Relaxed structures: Ta3La on amorphous SiO2

The learned potential PET-MAD made the oxide and the electrode by melting and quenching. DFT then relaxed the atoms toward forces of 0.1 eV/Å.

A periodic stack of oxide and electrode (La13O68Si34Ta40), relaxed in r2SCAN:
155
Lattice="10.5 0 0 0 10.5 0 0 0 27.0189" pbc="T T T"
O 2.179 6.961 0.051
O 6.756 7.203 0.26
O 5.36 4.913 0.442
Si 3.292 7.986 0.633
Si 5.168 3.38 0.927
O 7.367 9.7 1.025
O 9.268 3.504 1.107
Si 0.106 4.432 1.113
O 6.637 2.797 1.241
Si 5.782 6.302 1.172
O 4.427 7.151 1.437
O 1.45 3.614 1.485
O 2.66 9.09 1.631
O 2.418 1.243 1.964
Si 8.074 2.829 1.977
O 4.074 3.347 2.13
O 10.333 5.607 2.195
O 8.499 1.295 2.254
Si 2.548 2.81 2.354
Si 7.816 10.336 2.427
O 6.614 5.919 2.514
Si 2.323 10.285 2.66
O 8.851 9.309 3.105
O 0.838 10.067 3.24
O 7.811 3.666 3.349
O 6.538 10.487 3.419
Si 10.249 6.053 3.745
Si 7.33 5.162 3.758
O 2.242 3.067 3.917
O 0.186 7.595 3.88
Si 10.224 9.13 3.921
O 3.354 10.309 3.906
O 8.695 5.906 4.245
O 4.648 7.295 4.417
O 0.851 5.227 4.589
O 6.169 5.101 4.919
Si 6.51 0.052 5.04
Si 2.033 4.216 5.039
O 3.47 4.986 5.234
Si 4.789 5.887 5.27
Si 3.645 0.202 5.44
O 5.158 0.851 5.493
O 9.973 9.537 5.469
O 7.88 0.706 5.577
O 6.334 9.03 5.644
Si 4.953 8.193 5.768
O 10.413 1.577 5.928
Si 9.362 0.377 6.217
O 2.58 1.113 6.192
O 3.786 9.233 6.211
O 1.595 3.535 6.42
O 4.981 6.8 6.695
Si 1.222 1.967 6.921
O 9.227 0.005 7.763
La 0.213 8.528 8.418
La 3.499 1.11 8.925
La 6.766 4.411 9.192
La 0.261 4.485 9.229
La 7.293 10.454 9.384
La 4.162 7.36 9.453
La 10.399 1.398 9.78
Ta 8.567 6.877 9.98
Ta 3.033 4.647 10.99
Ta 1.677 9.545 11.042
Ta 0.888 6.738 11.176
Ta 5.421 2.686 11.404
Ta 9.361 8.884 11.41
Ta 4.527 10.141 11.483
Ta 6.664 8.13 11.653
Ta 2.507 1.871 11.838
Ta 8.328 3.133 11.877
Ta 5.773 5.519 12.036
Ta 8.951 5.808 12.371
Ta 3.381 7.304 12.514
Ta 7.15 0.705 12.572
Ta 0.468 3.606 12.638
Ta 10.389 0.632 12.896
Ta 3.616 4.01 13.482
Ta 2.423 9.927 13.638
Ta 4.48 1.38 13.748
Ta 1.517 5.813 13.826
Ta 0.082 8.019 13.849
Ta 5.165 9.015 13.959
Ta 6.617 3.721 14.102
Ta 7.218 6.849 14.221
Ta 8.246 9.551 14.328
Ta 9.123 1.985 14.813
Ta 1.738 2.052 14.762
Ta 9.449 4.974 14.998
Ta 4.745 5.947 15.089
Ta 6.373 0.858 15.461
Ta 2.827 7.792 15.514
Ta 0.455 10.084 15.753
Ta 4.444 3.045 16.112
Ta 2.127 4.548 16.105
Ta 3.614 10.451 16.155
Ta 8.745 7.992 16.381
Ta 5.962 8.508 16.458
Ta 7.062 5.633 16.622
Ta 7.372 3.005 16.771
Ta 8.486 0.238 16.961
La 0.56 6.996 17.47
La 9.801 3.75 18.047
La 1.945 1.754 18.062
La 4.252 5.323 18.332
La 5.859 0.721 18.626
La 3.434 8.75 18.843
O 9.714 5.885 19.3
Si 0.716 8.447 20.315
O 0.997 1.793 20.813
Si 10.073 5.872 20.847
O 9.826 9.18 20.912
O 1.918 9.671 20.968
O 0.319 4.405 21.056
O 0.611 7.051 21.289
O 9.13 2.504 21.639
Si 0.169 2.948 21.675
Si 1.558 0.529 21.764
O 8.751 5.907 21.828
O 6.512 2.267 22.081
O 8.184 0.111 22.311
Si 9.554 9.738 22.387
Si 8.012 1.684 22.454
O 3.633 6.588 22.485
O 2.751 1.303 22.579
O 6.434 7.041 22.651
O 0.33 0.183 22.785
O 3.223 4 22.951
Si 7.67 6.014 23.005
O 0.812 2.96 23.172
O 6.917 4.621 23.289
Si 4.966 7.123 23.325
Si 2.387 2.671 23.416
Si 6.568 3.092 23.532
O 9.35 8.692 23.571
Si 3.34 5.45 23.674
O 4.684 8.618 23.853
O 7.911 2.254 24.002
O 8.381 6.468 24.397
O 5.298 2.886 24.463
O 4.72 5.938 24.465
O 2.149 5.54 24.755
Si 9.334 7.707 24.831
O 4.485 0.438 25.048
O 2.769 2.401 24.958
O 0.336 7.27 25.182
Si 4.287 1.991 25.348
Si 4.864 9.4 25.254
O 6.407 9.287 25.679
Si 1.276 6.218 25.944
O 8.782 8.42 26.175
O 3.933 8.761 26.394
O 0.365 5.099 26.683
Si 7.33 8.645 26.828
O 4.533 2.374 26.87

A periodic stack of oxide and electrode (La13O68Si34Ta40), relaxed in r2SCAN:
155
Lattice="10.5 0 0 0 10.5 0 0 0 27.74" pbc="T T T"
O 5.266 1.652 0.391
Si 9.652 7.63 1.045
O 3.194 0.47 1.302
O 8.198 8.317 1.268
Si 6.707 8.934 1.265
O 9.968 6.17 1.702
O 0.205 8.604 1.759
Si 5.792 1.391 1.9
O 6.527 10.442 1.943
O 5.839 7.828 2.064
O 1.072 0.405 2.442
O 6.485 2.73 2.59
O 2.067 5.855 2.633
Si 2.624 0.869 2.809
Si 0.466 5.678 2.894
Si 0.19 9.687 2.923
O 4.481 1.677 2.978
O 4.258 4.377 3.024
O 0.206 4.123 3.203
O 9.176 10.117 3.385
O 2.091 2.277 3.52
Si 5.151 3.138 3.513
Si 5.704 7.36 3.579
Si 3.271 5.519 3.685
O 4.213 6.833 3.849
O 3.191 10.277 3.928
Si 0.681 2.878 4.129
O 6.788 6.248 4.126
O 9.832 1.97 4.191
O 0.095 6.579 4.189
O 0.857 9.116 4.282
O 6.035 8.684 4.481
Si 9.032 0.655 4.632
O 7.46 0.886 4.973
O 5.374 3.289 5.093
O 2.69 5.106 5.118
Si 3.502 10.215 5.501
O 0.987 3.243 5.666
Si 7.279 6.153 5.68
O 4.721 0.788 5.796
Si 10.337 6.724 5.755
Si 0.664 9.55 5.816
O 9.85 0.019 5.935
O 8.732 6.754 5.947
Si 5.74 8.62 6.072
Si 6.337 0.8 6.159
O 4.128 8.845 6.188
O 7.195 4.661 6.258
O 2.047 10.319 6.29
Si 1.85 4.444 6.469
O 6.235 7.14 6.54
O 0.378 8.101 6.512
Si 5.994 3.592 6.588
O 0.542 5.585 6.629
O 6.538 9.818 6.834
O 6.611 2.12 7.063
O 5.159 4.115 7.828
La 5.377 6.371 8.927
La 0.134 1.622 9.104
La 0.362 6.781 9.065
La 3.558 10.106 9.43
La 2.845 4.145 9.617
La 6.797 3.1 9.932
La 8.342 8.875 10.449
Ta 7.823 5.843 11.119
Ta 2.876 7.291 11.254
Ta 6.026 0.288 11.429
Ta 5.598 8.1 11.431
Ta 0.893 9.38 11.354
Ta 10.264 4.105 11.566
Ta 4.285 2.333 11.722
Ta 1.569 2.065 11.801
Ta 5.108 5.364 11.94
Ta 10.321 6.675 12.174
La 8.761 1.29 12.298
Ta 3.529 10.149 12.556
Ta 2.256 5.052 13.119
Ta 8.103 4.252 13.506
Ta 7.409 6.874 13.71
Ta 4.425 7.462 13.735
Ta 1.753 8.081 13.711
Ta 9.489 8.808 13.709
Ta 0.975 0.306 13.903
Ta 6.531 9.488 13.986
Ta 5.59 1.44 14.106
Ta 2.938 2.238 14.206
Ta 0.107 3.15 14.291
La 5.164 4.555 14.831
Ta 10.411 6.193 15.006
Ta 9.105 0.487 15.412
Ta 3.559 9.944 15.373
Ta 7.409 2.485 16.017
Ta 2.753 6.967 15.987
Ta 2.057 4.211 16.122
Ta 7.987 5.279 16.159
Ta 0.657 9.05 16.183
Ta 5.566 7.68 16.303
Ta 8.388 8.203 16.287
Ta 1.375 1.382 16.479
Ta 4.292 2.123 16.712
Ta 6.285 10.428 16.693
Ta 9.941 3.401 16.929
Ta 4.124 5.237 17.685
Ta 6.296 3.542 18.053
La 0.098 6.507 18.216
Ta 6.643 6.163 18.33
La 3.549 9.316 18.446
La 9.21 0.588 18.578
Ta 7.039 8.71 18.631
La 2.223 2.869 19.162
O 8.094 9.604 20.248
Si 0.679 8.926 20.517
O 0.546 0.12 20.964
O 2.231 8.673 21.212
O 7.459 7.322 21.274
Si 8.416 8.667 21.512
O 10.006 8.324 21.613
O 4.817 8.044 21.69
O 3.028 6.189 21.773
O 5.571 5.488 21.878
Si 6.073 7.03 22.056
Si 3.233 7.781 22.083
O 1.309 2.307 22.158
O 3.504 3.707 22.326
Si 0.776 0.771 22.417
Si 4.101 5.202 22.502
O 7.885 9.283 22.938
Si 2.16 3.287 23.145
O 10.035 0.689 23.518
O 1.772 10.471 23.476
O 1.325 4.608 23.609
O 6.39 7.268 23.634
O 3.037 7.928 23.698
O 4.201 5.616 24.084
Si 7.202 8.546 24.207
O 2.59 2.511 24.489
Si 0.57 10.478 24.62
Si 3.509 6.884 24.858
O 6.139 9.489 24.998
Si 1.071 5.207 25.118
O 10.307 6.231 25.054
O 8.326 7.99 25.224
O 0.222 9.004 25.172
O 2.276 6.172 25.638
Si 9.851 7.694 25.631
O 0.844 1.06 25.817
Si 1.779 2.405 25.892
O 4.381 7.731 25.932
O 0.986 3.843 26.054
Si 5.152 9.134 26.24
O 4.094 10.33 26.576
O 2.87 2.168 27.057
O 9.953 7.555 27.223
O 6.121 8.98 27.52
Si 3.826 1.014 27.663
